Relaxed structures: Fm-3m ScS(100) on F-43m AlSb(110)

6 cells of ScS(100) on 3 of AlSb(110), with [011] along [1-1-2]; the film is strained by +2.6% and −3.3% in the plane and +0.3% along its normal. The learned potential PET-MAD placed the film on the substrate, for up to three pairs of terminations. DFT then relaxed up to 6 Å on each side of the interface, with the rest of the substrate held and the rest of the film rigid, and the same atoms of each slab alone.

The interface (33 Al, 30 S, 33 Sb and 30 Sc atoms), relaxed in r2SCAN+rVV10:
126
Lattice="4.3594 6.1652 0 -8.7189 6.1652 0 0 0 50.4" pbc="T T F"
Sb -2.184 1.735 7.462
Sb -6.543 7.9 7.462
Sb -2.184 7.9 7.462
Al -0.007 0.486 8.272
Al -4.366 6.652 8.272
Al -0.007 6.652 8.272
Al -2.177 3.056 9.79
Al -6.537 9.221 9.79
Al -2.177 9.221 9.79
Sb -4.357 4.606 9.928
Sb 0.002 4.606 9.928
Sb -4.357 10.772 9.928
Sb -2.178 1.57 12.043
Sb -6.538 7.736 12.043
Sb -2.178 7.736 12.043
Al -0.001 0.021 12.088
Al -4.36 6.186 12.088
Al -0.001 6.186 12.088
Al -2.18 3.083 14.245
Al 2.18 3.083 14.245
Sb -4.359 4.624 14.245
Sb 0 4.624 14.245
Al -2.18 9.248 14.245
Sb -4.359 10.789 14.245
Al 0 0 16.425
Sb -2.18 1.541 16.425
Al -4.359 6.165 16.425
Al 0 6.165 16.425
Sb -6.539 7.707 16.425
Sb -2.18 7.707 16.425
Al -2.18 3.083 18.605
Al 2.18 3.083 18.605
Sb -4.359 4.624 18.605
Sb 0 4.624 18.605
Al -2.18 9.248 18.605
Sb -4.359 10.789 18.605
Al 0 0 20.784
Sb -2.18 1.541 20.784
Al -4.359 6.165 20.784
Al 0 6.165 20.784
Sb -6.539 7.707 20.784
Sb -2.18 7.707 20.784
Al -2.18 3.083 22.964
Al 2.18 3.083 22.964
Sb -4.359 4.624 22.964
Sb 0 4.624 22.964
Al -2.18 9.248 22.964
Sb -4.359 10.789 22.964
Al 0.006 0.018 25.139
Al -4.373 6.152 25.131
Al -0.024 6.17 25.136
Sb -6.526 7.72 25.14
Sb 2.164 7.696 25.135
Sb -2.204 7.711 25.155
Al 2.171 3.187 27.249
Al -2.164 3.038 27.33
Sb -4.4 4.522 27.283
Sb -0.041 4.622 27.283
Al -2.273 9.222 27.359
Sb -4.348 10.873 27.367
Al -4.391 6.57 28.91
Al 0.034 0.181 29.503
Sb -2.098 7.63 29.512
Sb 2.092 7.696 29.494
Sb -6.494 8.004 29.541
Al 0.031 5.912 29.621
S -2.615 4.461 32.348
Sc -2.212 1.899 32.381
Sc -0.047 4.958 32.434
S 2.49 5.44 32.419
S -5.464 6.44 32.431
Sc -2.914 7.084 32.388
Sc -5.878 9.008 32.369
S -3.349 9.602 32.396
S 0.299 2.393 32.454
Sc -8.034 5.98 32.45
S -0.369 7.533 32.513
Sc -5.165 3.878 32.55
S -2.227 1.868 35.033
Sc 0.312 2.386 35.04
Sc -2.606 4.434 34.99
S -0.06 4.95 35.037
Sc 2.49 5.456 35.008
S -8.045 5.976 35.031
Sc -5.484 6.483 35.023
S -2.953 7.007 35.022
S -5.865 9.051 35.019
Sc -3.324 9.578 35.006
S -5.14 3.921 35.068
Sc -0.411 7.513 35.054
Sc -2.232 1.869 37.645
S 0.311 2.383 37.645
Sc -5.138 3.924 37.645
S -2.595 4.438 37.645
Sc -0.052 4.952 37.645
S 2.491 5.466 37.645
Sc -8.045 5.979 37.645
S -5.502 6.493 37.645
Sc -2.959 7.007 37.645
S -0.416 7.521 37.645
Sc -5.865 9.062 37.645
S -3.322 9.576 37.645
S -2.236 1.864 40.189
S -5.142 3.919 40.189
S -0.056 4.946 40.189
S -8.048 5.974 40.189
S -2.962 7.001 40.189
S -5.869 9.056 40.189
Sc 0.309 2.378 40.275
Sc -2.597 4.433 40.275
Sc 2.489 5.46 40.275
Sc -5.504 6.488 40.275
Sc -0.418 7.515 40.275
Sc -3.324 9.57 40.275
Sc -2.237 1.865 42.652
Sc -5.143 3.92 42.652
Sc -0.057 4.947 42.652
Sc -8.049 5.975 42.652
Sc -2.963 7.002 42.652
Sc -5.87 9.057 42.652
S 0.306 2.378 42.96
S -2.6 4.433 42.96
S 2.486 5.461 42.96
S -5.506 6.488 42.96
S -0.42 7.516 42.96
S -3.327 9.571 42.96

The strained slab of Fm-3m ScS(100) alone (30 S and 30 Sc atoms), relaxed in r2SCAN+rVV10:
60
Lattice="4.3594 6.1652 0 -8.7189 6.1652 0 0 0 24" pbc="T T F"
S 0.296 2.38 6.647
S -2.61 4.435 6.647
S 2.476 5.462 6.647
S -5.517 6.49 6.647
S -0.431 7.518 6.647
S -3.337 9.572 6.647
Sc -2.247 1.866 6.999
Sc -5.153 3.921 6.999
Sc -0.067 4.949 6.999
Sc -8.06 5.976 6.999
Sc -2.974 7.004 6.999
Sc -5.88 9.059 6.999
Sc 0.298 2.381 9.347
Sc -2.609 4.436 9.347
Sc 2.478 5.463 9.347
Sc -5.515 6.49 9.347
Sc -0.429 7.519 9.347
Sc -3.335 9.573 9.347
S -2.245 1.867 9.461
S -5.152 3.922 9.461
S -0.066 4.95 9.461
S -8.058 5.977 9.461
S -2.972 7.005 9.461
S -5.878 9.06 9.461
Sc -2.244 1.87 12.004
S 0.299 2.384 12.004
Sc -5.15 3.925 12.004
S -2.607 4.439 12.004
Sc -0.064 4.953 12.004
S 2.479 5.466 12.004
Sc -8.057 5.98 12.004
S -5.514 6.494 12.004
Sc -2.971 7.008 12.004
S -0.428 7.522 12.004
Sc -5.877 9.063 12.004
S -3.334 9.577 12.004
S -2.248 1.865 14.549
S -5.154 3.919 14.549
S -0.068 4.947 14.549
S -8.06 5.975 14.549
S -2.974 7.002 14.549
S -5.88 9.057 14.549
Sc 0.297 2.379 14.634
Sc -2.609 4.434 14.634
Sc 2.477 5.461 14.634
Sc -5.516 6.489 14.634
Sc -0.43 7.516 14.634
Sc -3.336 9.571 14.634
Sc -2.249 1.865 17.011
Sc -5.155 3.92 17.011
Sc -0.069 4.948 17.011
Sc -8.061 5.976 17.011
Sc -2.975 7.003 17.011
Sc -5.882 9.058 17.011
S 0.294 2.379 17.319
S -2.612 4.434 17.319
S 2.474 5.461 17.319
S -5.518 6.489 17.319
S -0.432 7.516 17.319
S -3.339 9.572 17.319
